Relaxed structures from a DFT study of the asymmetric 34.3° tilt grain boundary about [110], (-6 6 5)/(1 -1 -3) in CsCl-type RuAl

They can include metastable forms and reference structures, such as a clean host or a free molecule. Learned potentials proposed many of the starting structures, and made any amorphous part.

A form of the boundary (162 Al and 162 Ru atoms), relaxed in r2SCAN:
324
Lattice="4.2186 0 0.0011 2.1093 20.881 0.0076 2.0917 -1.5285 49.5484" pbc="T T T"
Al 0 0 0
Ru 2.11 8.616 0.161
Al 4.218 17.216 0.292
Ru 4.219 4.962 0.468
Al 2.109 13.553 0.596
Ru 2.109 1.297 0.758
Al 4.218 9.904 0.909
Ru 2.108 18.509 1.052
Al 2.109 6.254 1.236
Ru 4.218 14.847 1.338
Al 4.218 2.592 1.51
Ru 2.108 11.192 1.67
Al 4.218 19.805 1.805
Ru 4.218 7.542 1.978
Al 2.108 16.139 2.104
Ru 2.108 3.888 2.281
Al 4.217 12.485 2.412
Ru 4.217 0.221 2.562
Al 2.108 8.829 2.736
Ru 4.217 17.436 2.86
Al 4.217 5.184 3.048
Ru 2.108 13.771 3.167
Al 2.108 1.516 3.319
Ru 4.217 10.124 3.486
Al 2.108 18.727 3.615
Ru 2.108 6.466 3.813
Al 4.217 15.064 3.887
Ru 4.217 2.813 4.071
Al 2.108 11.408 4.251
Ru 4.217 20.026 4.364
Al 4.217 7.762 4.541
Ru 2.108 16.354 4.677
Al 2.108 4.108 4.858
Ru 4.217 12.703 4.985
Al 4.217 0.435 5.123
Ru 2.107 9.045 5.313
Al 4.217 17.663 5.432
Ru 4.217 5.409 5.632
Al 2.107 13.975 5.751
Ru 2.107 1.733 5.876
Al 4.217 10.347 6.069
Ru 6.326 18.943 6.173
Al 2.108 6.694 6.425
Ru 4.216 15.279 6.432
Al 4.216 3.031 6.603
Ru 2.107 11.623 6.829
Al 4.216 20.234 6.928
Ru 4.217 7.974 7.098
Al 2.107 16.569 7.264
Ru 2.107 4.344 7.449
Al 4.217 12.914 7.581
Ru 4.216 0.668 7.677
Al 2.107 9.275 7.89
Ru 4.217 17.859 8.006
Al 4.216 5.681 8.266
Ru 2.107 14.191 8.32
Al 2.107 1.955 8.436
Ru 4.216 10.549 8.662
Al 6.326 19.152 8.702
Al 4.217 15.482 8.898
Ru 2.107 6.956 9.049
Ru 4.216 3.276 9.117
Al 2.107 11.816 9.389
Ru 4.216 20.477 9.491
Al 4.216 8.188 9.574
Ru 6.325 16.744 9.914
Al 2.107 4.666 10.02
Al 4.216 0.933 10.243
Ru 4.216 13.203 10.208
Al 4.216 18.183 10.574
Ru 2.107 9.336 10.66
Al 2.106 14.354 10.941
Ru 2.107 2.209 10.988
Ru 4.217 6.004 11.213
Al 4.216 10.839 11.176
Ru 6.325 19.411 11.227
Ru 4.214 15.744 11.427
Al 4.216 3.509 11.491
Ru 2.106 11.999 11.928
Al 2.106 -0.033 11.975
Al 4.216 8.4 12.165
Al 6.325 17.209 12.417
Ru 2.107 4.238 12.588
Al 2.107 6.724 12.793
Al 4.216 13.333 12.86
Ru 4.217 1.914 13.329
Ru 2.107 9.315 13.289
Ru 4.215 18.539 13.36
Al 6.324 20.229 13.454
Ru 4.216 15.953 13.716
Al 4.216 4.655 13.933
Al 2.106 11.647 14.244
Ru 4.216 7.205 14.257
Ru 2.107 14.174 14.262
Ru 2.106 0.151 14.524
Al 2.107 2.712 14.705
Al 4.216 9.7 14.868
Al 6.325 16.601 15.031
Ru 2.106 5.302 15.215
Ru 4.216 12.274 15.335
Ru 6.327 19.057 15.476
Al 2.107 7.831 15.627
Al 4.215 0.815 15.792
Al 4.217 14.714 15.898
Ru 4.217 3.338 16.116
Ru 4.216 17.352 16.15
Ru 2.106 10.31 16.233
Al 4.216 5.884 16.569
Al 2.107 12.879 16.685
Al 4.217 19.831 16.757
Ru 2.106 1.49 17.087
Ru 4.216 8.396 17.061
Ru 6.327 15.37 17.181
Al 2.107 4.011 17.472
Al 4.216 10.937 17.57
Al 6.324 17.874 17.681
Ru 2.106 6.534 17.935
Ru 4.217 -0.442 18.048
Ru 4.216 13.467 18.066
Al 4.215 2.102 18.432
Al 2.107 9.041 18.452
Al 4.217 16.02 18.493
Ru 4.216 4.628 18.848
Ru 2.107 11.572 18.933
Ru 4.215 18.537 18.965
Al 4.215 7.149 19.32
Al 2.108 0.208 19.373
Al 6.325 14.094 19.415
Ru 2.106 2.748 19.775
Ru 4.216 9.669 19.807
Ru 6.326 16.624 19.869
Al 2.107 5.268 20.207
Al 4.216 12.2 20.295
Al 6.325 19.174 20.301
Ru 4.217 0.839 20.708
Ru 2.106 7.782 20.692
Ru 4.216 14.736 20.751
Al 4.216 3.369 21.128
Al 2.107 10.31 21.168
Al 4.216 17.269 21.209
Ru 4.216 5.892 21.577
Ru 4.216 19.811 21.633
Ru 6.326 12.834 21.653
Al 2.108 1.467 22.047
Al 4.216 8.417 22.053
Al 6.325 15.365 22.111
Ru 2.107 3.997 22.482
Ru 4.216 10.944 22.531
Ru 6.326 17.904 22.55
Al 2.107 6.523 22.941
Al 4.216 -0.436 22.971
Al 4.216 13.476 22.999
Ru 4.217 2.099 23.397
Ru 2.107 9.051 23.412
Ru 4.216 16.004 23.458
Al 4.216 4.631 23.836
Al 6.326 11.576 23.893
Al 4.216 18.541 23.889
Ru 2.107 0.197 24.314
Ru 4.217 7.156 24.299
Ru 6.325 14.107 24.357
Al 2.107 2.732 24.742
Al 4.216 9.685 24.774
Al 6.326 16.637 24.806
Ru 2.107 5.262 25.191
Ru 4.216 12.213 25.25
Ru 6.326 19.172 25.235
Al 4.216 0.828 25.659
Al 2.107 7.793 25.655
Al 4.216 14.739 25.712
Ru 4.216 3.365 26.09
Ru 6.326 10.319 26.136
Ru 4.216 17.271 26.151
Al 4.216 5.893 26.549
Al 6.326 12.847 26.607
Al 4.217 19.806 26.578
Ru 2.107 1.465 26.998
Ru 4.217 8.425 27.017
Ru 6.326 15.373 27.066
Al 2.107 4.004 27.438
Al 4.217 10.952 27.495
Al 6.325 17.902 27.502
Ru 4.217 -0.442 27.916
Ru 2.107 6.535 27.895
Ru 4.217 13.478 27.972
Al 4.217 2.1 28.34
Al 6.326 9.06 28.38
Al 4.217 16 28.42
Ru 4.216 4.634 28.797
Ru 4.216 18.53 28.84
Ru 6.326 11.587 28.857
Al 2.108 0.195 29.247
Al 4.217 7.169 29.254
Al 6.326 14.101 29.341
Ru 2.107 2.745 29.679
Ru 4.217 9.7 29.741
Ru 6.327 16.622 29.774
Al 2.108 5.276 30.133
Al 4.217 12.22 30.228
Al 6.325 19.161 30.175
Ru 4.217 0.832 30.583
Ru 6.325 7.797 30.616
Ru 4.216 14.742 30.701
Al 4.216 3.349 31.056
Al 6.326 10.329 31.097
Al 4.217 17.267 31.116
Ru 4.217 5.902 31.483
Ru 4.216 19.811 31.501
Ru 6.327 12.835 31.613
Al 2.108 1.495 31.868
Al 4.217 8.432 31.978
Al 6.326 15.358 32.076
Ru 2.106 3.999 32.367
Ru 4.216 10.974 32.487
Ru 6.327 17.88 32.461
Al 4.215 -0.461 32.792
Al 6.326 6.49 32.863
Al 4.217 13.486 32.98
Ru 6.327 9.059 33.315
Ru 4.217 2.017 33.399
Ru 4.216 16.031 33.433
Al 4.216 4.655 33.65
Al 4.217 18.554 33.756
Al 6.326 11.538 33.921
Ru 2.106 0.312 34.072
Ru 4.217 7.095 34.214
Ru 6.326 14.067 34.334
Al 2.107 2.768 34.518
Al 4.217 9.669 34.68
Al 6.326 16.658 34.844
Ru 6.327 19.218 35.024
Ru 6.326 5.196 35.286
Al 6.327 7.722 35.304
Ru 4.217 12.164 35.291
Al 4.217 14.714 35.615
Ru 4.216 3.417 35.832
Al 2.108 -0.86 36.094
Ru 4.218 0.83 36.189
Ru 4.216 17.456 36.22
Ru 6.326 10.054 36.26
Al 4.217 6.037 36.689
Al 6.326 12.646 36.755
Ru 6.326 15.131 36.96
Al 2.108 2.16 37.131
Al 4.217 10.969 37.384
Ru 6.326 7.371 37.621
Al 6.327 19.402 37.573
Ru 4.218 3.625 38.122
Al 4.217 15.86 38.057
Ru 2.108 -0.042 38.322
Ru 4.216 13.366 38.335
Al 4.217 8.53 38.373
Al 6.326 5.015 38.608
Ru 6.326 17.161 38.561
Ru 6.326 10.034 38.888
Al 4.217 1.186 38.974
Ru 4.217 6.167 39.34
Al 4.217 18.436 39.305
Al 6.326 14.704 39.528
Ru 2.107 2.625 39.634
Al 4.217 11.182 39.974
Ru 4.217 -1.108 40.057
Al 6.326 7.553 40.159
Ru 4.217 16.093 40.432
Ru 6.326 12.413 40.5
Al 4.216 3.887 40.65
Al 2.107 0.218 40.847
Ru 4.216 8.82 40.887
Al 6.326 17.414 41.112
Ru 6.325 5.178 41.228
Al 4.216 13.688 41.282
Ru 4.216 1.51 41.543
Al 6.325 10.094 41.658
Ru 4.217 18.702 41.872
Al 4.216 6.455 41.968
Ru 6.326 15.025 42.1
Al 6.326 2.801 42.285
Ru 4.216 11.395 42.45
Al 4.217 -0.865 42.62
Ru 6.325 7.746 42.72
Al 4.216 16.338 42.945
Ru 4.216 4.09 43.117
Al 6.325 12.675 43.123
Ru 2.107 0.426 43.375
Al 4.216 9.022 43.479
Ru 6.326 17.636 43.673
Al 6.325 5.394 43.797
Ru 4.216 13.961 43.916
Al 4.216 1.707 44.116
Ru 6.325 10.324 44.236
Al 4.216 18.934 44.425
Ru 4.216 6.667 44.563
Al 6.325 15.262 44.69
Ru 6.325 3.015 44.871
Al 4.216 11.607 45.008
Ru 4.216 -0.657 45.184
Al 6.325 7.961 45.298
Ru 4.215 16.556 45.477
Al 4.216 4.306 45.661
Ru 6.325 12.903 45.735
Al 6.325 0.642 45.934
Ru 4.215 9.245 46.063
Al 6.325 17.854 46.23
Ru 6.325 5.599 46.381
Al 4.216 14.186 46.5
Ru 4.215 1.933 46.688
Al 6.324 10.54 46.812
Ru 4.215 19.149 46.987
Al 4.215 6.884 47.136
Ru 6.325 15.482 47.268
Al 6.324 3.23 47.444
Ru 4.215 11.828 47.57
Al 4.215 -0.436 47.744
Ru 6.324 8.177 47.879
Al 4.215 16.778 48.038
Ru 4.215 4.522 48.21
Al 6.324 13.115 48.313
Ru 6.324 0.861 48.497
Al 4.214 9.465 48.639
Ru 6.324 18.072 48.791
Al 6.324 5.816 48.953
Ru 4.214 14.407 49.081
Al 4.215 2.153 49.257
Ru 6.323 10.753 49.387

A form of the boundary (159 Al and 159 Ru atoms), relaxed in r2SCAN:
318
Lattice="4.2186 0 0.0011 2.1093 20.881 0.0065 2.0995 0.6629 48.6667" pbc="T T T"
Ru 0 0 0
Al 2.109 8.612 0.172
Ru 4.218 17.218 0.281
Al 4.219 4.956 0.482
Ru 2.109 13.561 0.575
Al 2.109 1.295 0.765
Ru 4.219 9.902 0.909
Al 2.109 18.513 1.038
Ru 2.109 6.246 1.242
Al 4.218 14.853 1.333
Ru 4.218 2.591 1.529
Al 2.109 11.192 1.654
Ru 4.218 19.806 1.804
Al 4.218 7.539 1.998
Ru 2.108 16.147 2.093
Al 2.109 3.885 2.299
Ru 4.218 12.485 2.393
Al 4.218 0.223 2.566
Ru 2.108 8.825 2.741
Al 4.217 17.439 2.854
Ru 4.218 5.174 3.062
Al 2.108 13.774 3.133
Ru 2.109 1.518 3.334
Al 4.217 10.115 3.466
Ru 2.108 18.733 3.604
Al 2.108 6.468 3.822
Ru 4.218 15.073 3.902
Al 4.218 2.813 4.104
Ru 2.108 11.405 4.215
Al 4.218 20.026 4.365
Ru 4.217 7.753 4.576
Al 2.108 16.371 4.671
Ru 2.109 4.11 4.881
Al 4.217 12.696 4.954
Ru 4.218 0.446 5.131
Al 2.108 9.037 5.325
Ru 4.218 17.656 5.425
Al 4.218 5.404 5.652
Ru 2.108 13.994 5.68
Al 2.109 1.742 5.899
Ru 4.217 10.324 6.017
Al 6.327 18.944 6.153
Ru 2.109 6.682 6.414
Al 4.217 15.29 6.478
Ru 4.218 3.046 6.68
Al 2.108 11.614 6.78
Ru 4.218 20.246 6.923
Al 4.218 7.975 7.18
Ru 2.109 16.586 7.247
Al 2.109 4.342 7.503
Ru 4.217 12.905 7.508
Al 4.218 0.675 7.693
Ru 2.108 9.253 7.917
Al 4.218 17.872 8.023
Al 2.108 14.185 8.18
Ru 4.218 5.62 8.251
Ru 2.109 1.964 8.455
Al 4.217 10.535 8.507
Ru 6.327 19.174 8.683
Al 2.108 6.896 8.999
Ru 4.218 15.515 9.077
Al 4.218 3.256 9.265
Ru 2.107 11.839 9.42
Al 4.218 20.475 9.464
Ru 4.217 8.225 9.829
Al 6.327 16.89 9.854
Al 4.216 13.189 10.045
Ru 2.108 4.529 10.156
Ru 4.218 0.862 10.264
Al 2.109 9.429 10.545
Ru 4.218 18.154 10.626
Ru 2.107 14.446 10.664
Al 4.218 5.801 10.842
Al 2.109 2.093 10.954
Ru 4.218 10.924 11.018
Al 6.328 19.371 11.121
Ru 2.108 7.029 11.644
Al 4.219 15.878 11.609
Ru 4.219 3.482 11.88
Ru 2.112 12.009 12.099
Ru 4.218 20.521 12.185
Al 4.217 8.119 12.375
Ru 6.33 17.11 12.726
Al 4.219 1.09 12.79
Al 2.11 4.895 12.967
Al 2.112 14.558 12.978
Ru 4.229 10.383 13.272
Ru 2.109 2.331 13.401
Al 4.221 12.825 13.662
Al 6.33 19.499 13.652
Ru 2.109 8.442 13.823
Ru 4.222 15.308 14.047
Ru 4.22 6.178 14.087
Al 4.22 17.816 14.292
Al 4.219 3.599 14.412
Al 2.117 10.869 14.549
Ru 4.221 20.466 14.744
Ru 2.112 13.333 15
Al 4.218 8.771 15.289
Al 6.33 15.905 15.376
Ru 2.111 4.424 15.563
Al 2.111 1.907 15.682
Ru 6.33 18.402 15.753
Al 2.11 6.916 15.878
Ru 4.223 11.424 15.855
Al 4.221 13.987 16.311
Al 6.33 20.894 16.31
Ru 2.111 9.439 16.648
Ru 4.221 2.576 16.749
Ru 4.22 16.537 16.69
Al 4.219 5.115 16.885
Al 4.221 19.034 17.103
Al 2.112 12.018 17.193
Ru 4.22 7.571 17.48
Ru 6.33 14.585 17.631
Ru 2.111 0.622 17.672
Al 2.111 3.236 18.035
Al 4.22 10.112 18.025
Al 6.329 17.106 18.046
Ru 2.11 5.761 18.295
Ru 4.221 12.663 18.515
Ru 6.33 19.613 18.51
Al 2.111 8.236 18.893
Al 4.22 15.224 18.944
Al 4.22 1.276 18.987
Ru 4.221 3.85 19.327
Ru 2.111 10.759 19.387
Ru 4.22 17.746 19.402
Al 4.219 6.336 19.761
Al 6.33 13.304 19.857
Al 4.22 20.259 19.89
Ru 4.22 8.855 20.243
Ru 2.11 1.941 20.294
Ru 6.33 15.842 20.312
Al 2.111 4.482 20.654
Al 4.22 11.394 20.739
Al 6.329 18.368 20.764
Ru 2.11 6.98 21.133
Ru 4.22 13.943 21.199
Ru 6.329 20.899 21.213
Al 4.219 2.572 21.603
Al 2.111 9.501 21.618
Al 4.22 16.473 21.653
Ru 4.22 5.092 22.034
Ru 6.33 12.039 22.09
Ru 4.22 18.993 22.12
Al 2.111 0.658 22.539
Al 4.219 7.612 22.501
Al 6.329 14.567 22.555
Ru 2.111 3.201 22.954
Ru 4.22 10.137 22.973
Ru 6.33 17.096 23.015
Al 2.111 5.726 23.392
Al 4.22 12.67 23.444
Al 6.329 19.63 23.46
Ru 4.22 1.294 23.873
Ru 2.111 8.245 23.863
Ru 4.22 15.204 23.909
Al 4.22 3.832 24.295
Al 2.111 10.779 24.333
Al 4.22 17.726 24.371
Ru 4.22 6.354 24.757
Ru 6.33 13.312 24.803
Ru 4.22 20.263 24.793
Al 2.111 1.928 25.206
Al 4.22 8.888 25.222
Al 6.329 15.832 25.274
Ru 2.11 4.462 25.651
Ru 4.22 11.421 25.693
Ru 6.33 18.357 25.712
Al 2.111 6.991 26.111
Al 6.33 20.899 26.127
Al 4.221 13.945 26.165
Ru 4.22 2.565 26.546
Ru 2.11 9.519 26.576
Ru 4.22 16.465 26.632
Al 4.22 5.084 27.013
Al 6.33 12.057 27.048
Al 4.221 18.986 27.063
Ru 2.111 0.659 27.453
Ru 4.22 7.614 27.467
Ru 6.33 14.578 27.533
Al 2.111 3.189 27.902
Al 4.22 10.163 27.926
Al 6.329 17.076 28.012
Ru 2.11 5.716 28.354
Ru 4.22 12.703 28.423
Ru 6.33 19.617 28.372
Al 4.22 1.298 28.776
Al 2.111 8.253 28.809
Al 4.221 15.221 28.905
Ru 4.22 3.811 29.264
Ru 6.329 10.799 29.279
Ru 4.219 17.708 29.338
Al 4.22 6.334 29.722
Al 4.22 20.281 29.679
Al 6.329 13.322 29.773
Ru 2.111 1.944 30.156
Ru 4.219 8.894 30.151
Ru 6.33 15.797 30.371
Al 2.111 4.451 30.62
Al 4.22 11.446 30.641
Al 6.329 18.321 30.631
Ru 2.11 6.973 31.035
Ru 6.329 20.935 30.994
Ru 4.22 13.987 31.186
Al 6.328 9.54 31.473
Al 4.22 2.524 31.563
Al 4.221 16.442 31.781
Ru 4.219 18.982 31.917
Ru 4.22 5.021 31.976
Ru 6.33 12.119 32.018
Al 2.11 0.664 32.356
Al 4.219 7.57 32.355
Ru 4.218 10.134 32.811
Al 6.33 14.642 32.788
Ru 2.11 3.156 32.913
Al 6.329 19.65 32.984
Ru 6.33 17.133 33.103
Al 2.11 5.652 33.29
Al 4.222 12.787 33.377
Ru 6.328 8.225 33.666
Ru 4.22 1.092 33.922
Al 6.324 10.688 34.117
Al 4.221 17.959 34.254
Al 4.22 3.742 34.374
Ru 4.218 6.25 34.619
Ru 4.22 15.379 34.579
Ru 6.331 13.116 34.843
Al 2.111 2.058 35.014
Al 4.219 8.733 35.004
Ru 6.331 19.227 35.265
Ru 4.212 11.175 35.394
Al 6.328 7 35.687
Al 6.33 16.663 35.699
Ru 2.11 4.447 35.94
Al 4.222 20.468 35.876
Al 4.223 13.438 36.291
Ru 4.222 1.037 36.481
Ru 6.328 9.548 36.567
Ru 4.222 18.075 36.786
Ru 6.332 14.529 37.022
Al 4.221 5.68 37.057
Al 2.113 2.187 37.545
Ru 4.222 10.634 37.648
Al 6.331 19.464 37.712
Al 4.222 15.757 37.824
Ru 4.222 3.404 38.04
Ru 6.333 7.111 38.002
Al 6.332 12.129 38.121
Ru 4.222 20.695 38.401
Ru 6.332 17.029 38.51
Al 4.224 8.369 38.621
Al 2.113 4.668 38.812
Ru 4.223 13.333 38.837
Al 4.222 1.083 39.202
Ru 6.333 9.719 39.246
Al 4.222 18.301 39.401
Ru 4.223 6.043 39.589
Al 6.332 14.662 39.667
Ru 2.113 2.384 39.983
Al 4.223 11.022 40.159
Ru 6.331 19.594 40.211
Ru 4.222 15.938 40.415
Al 6.332 7.373 40.486
Al 4.222 3.686 40.643
Ru 6.332 12.305 40.749
Al 4.222 20.883 40.973
Ru 4.223 8.653 41.158
Al 6.332 17.216 41.163
Ru 6.331 4.971 41.419
Al 4.223 13.583 41.486
Ru 4.222 1.312 41.743
Al 6.332 9.944 41.886
Ru 4.222 18.511 41.986
Al 4.223 6.268 42.188
Ru 6.332 14.875 42.252
Al 2.113 2.614 42.513
Ru 4.223 11.233 42.649
Al 6.331 19.815 42.767
Ru 6.332 7.564 42.986
Al 4.222 16.154 43.014
Ru 4.222 3.902 43.241
Al 6.332 12.52 43.341
Ru 4.222 21.112 43.535
Al 4.223 8.862 43.712
Ru 6.332 17.447 43.785
Al 6.332 5.187 43.995
Ru 4.223 13.804 44.09
Al 4.222 1.532 44.301
Ru 6.332 10.152 44.451
Al 4.222 18.745 44.562
Ru 4.222 6.485 44.764
Al 6.332 15.089 44.844
Ru 6.332 2.825 45.062
Al 4.223 11.443 45.2
Ru 6.331 20.039 45.332
Al 6.332 7.783 45.533
Ru 4.222 16.384 45.604
Al 4.223 4.119 45.812
Ru 6.332 12.732 45.925
Al 4.222 21.335 46.1
Ru 4.222 9.072 46.273
Al 6.331 17.673 46.367
Ru 6.332 5.411 46.573
Al 4.222 14.019 46.668
Ru 4.222 1.751 46.862
Al 6.331 10.366 47.012
Ru 4.222 18.967 47.137
Al 4.222 6.705 47.333
Ru 6.331 15.312 47.424
Al 6.331 3.045 47.628
Ru 4.222 11.656 47.757
Al 6.331 20.262 47.901
Ru 6.331 7.996 48.091
Al 4.221 16.602 48.184
Ru 4.222 4.34 48.385
Al 6.331 12.945 48.494
